Relaxed surfaces of GaS (R3m)

Miller indices refer to the conventional cell with roughly a = 3.5 Å, c = 22.7 Å. A slab's termination, or an adsorbate's site, needn't be the most stable one. Unless it was free, the lattice is the bulk crystal's, which may come from another functional.

A (0001) slab (4 Ga and 4 S atoms), relaxed in r2SCAN+rVV10 with the first 4 atoms held:
8
Lattice="3.5803 0 0 -1.7901 3.1006 0 0 0 26.2795" pbc="T T F"
Ga 0 2.067 10.478
S 0 0 11.549
S 0 2.067 14.73
Ga 1.79 1.034 15.801
S 0 0 6.97
Ga 0 2.067 8.041
Ga 1.79 1.034 18.238
S 0 2.067 19.309

A (11-20) slab (14 Ga and 14 S atoms), relaxed in r2SCAN+rVV10:
28
Lattice="6.2012 0 0 2.0671 7.7605 0 0 0 24.6808" pbc="T T F"
S 4.092 3.533 6.873
S 6.195 6.706 6.858
Ga 5.942 0.04 7.338
Ga 5.93 2.477 7.341
Ga 3.149 2.451 8.662
Ga 5.229 7.758 8.656
S 1.105 3.589 8.771
S 3.173 6.648 8.752
S 4.176 3.486 10.536
S 6.25 6.731 10.535
Ga 0.06 0.003 10.565
Ga 6.257 2.459 10.568
Ga 3.167 0.015 12.34
Ga 3.162 2.441 12.34
S 1.094 3.533 12.34
S 3.164 6.688 12.34
Ga 0.06 0.003 14.116
Ga 6.257 2.459 14.113
S 4.176 3.486 14.144
S 6.25 6.731 14.146
S 1.105 3.589 15.91
S 3.173 6.648 15.929
Ga 3.149 2.451 16.019
Ga 5.229 7.758 16.024
Ga 5.942 0.04 17.343
Ga 5.93 2.477 17.339
S 4.092 3.533 17.808
S 6.195 6.706 17.823

A (0 1 -1 11) slab (14 Ga and 14 S atoms), relaxed in r2SCAN+rVV10 with the first 12 atoms held:
28
Lattice="3.5803 0 0 1.7901 13.765 0 0 0 26.4622" pbc="T T F"
S 1.79 12.425 10.466
Ga 3.58 12.175 11.933
Ga 3.58 2.345 12.198
S 3.58 9.864 12.214
S 1.79 3.802 12.5
Ga 1.79 9.614 13.681
Ga 3.58 13.549 13.946
S 1.79 7.303 13.962
S 3.58 1.241 14.248
Ga 3.58 7.053 15.429
Ga 1.79 10.988 15.694
S 3.58 12.445 15.996
S 3.58 4.186 7.15
S 1.79 7.547 7.323
Ga 3.58 6.446 7.98
Ga 1.79 3.538 8.447
S 1.79 1.197 8.675
Ga 3.58 0.999 10.14
Ga 1.79 4.883 10.428
S 3.58 6.332 10.412
S 3.58 4.721 15.644
Ga 1.79 4.349 17.053
Ga 3.58 8.495 17.434
S 1.79 9.921 17.797
S 1.79 2.411 18.109
Ga 3.58 0.736 18.233
Ga 1.79 6.155 18.715
S 3.58 7.353 19.579

A (1 0 -1 10) slab (14 Ga and 14 S atoms), relaxed in r2SCAN+rVV10 with the first 12 atoms held:
28
Lattice="3.5803 0 0 0 12.9246 0 0 0 26.9104" pbc="T T F"
S 0 11.735 10.693
Ga 1.79 11.919 12.171
Ga 0 7.976 12.258
S 1.79 6.507 12.493
S 1.79 1.29 12.555
Ga 0 1.474 14.032
Ga 1.79 10.455 14.12
S 0 3.77 14.417
S 0 8.986 14.355
Ga 1.79 3.953 15.894
Ga 0 0.01 15.981
S 1.79 11.466 16.217
S 1.79 3.01 7.137
S 0 6.374 7.13
Ga 0 4.078 7.849
Ga 1.79 6.958 8.456
S 1.79 9.286 8.789
S 0 4.074 10.283
Ga 0 9.412 10.262
Ga 1.79 5.521 10.373
S 1.79 6.277 16.205
Ga 0 6.656 17.619
Ga 1.79 2.438 17.835
S 0 0.993 18.13
S 0 8.597 18.672
Ga 1.79 10.236 19.039
Ga 0 4.774 19.211
S 1.79 3.516 20
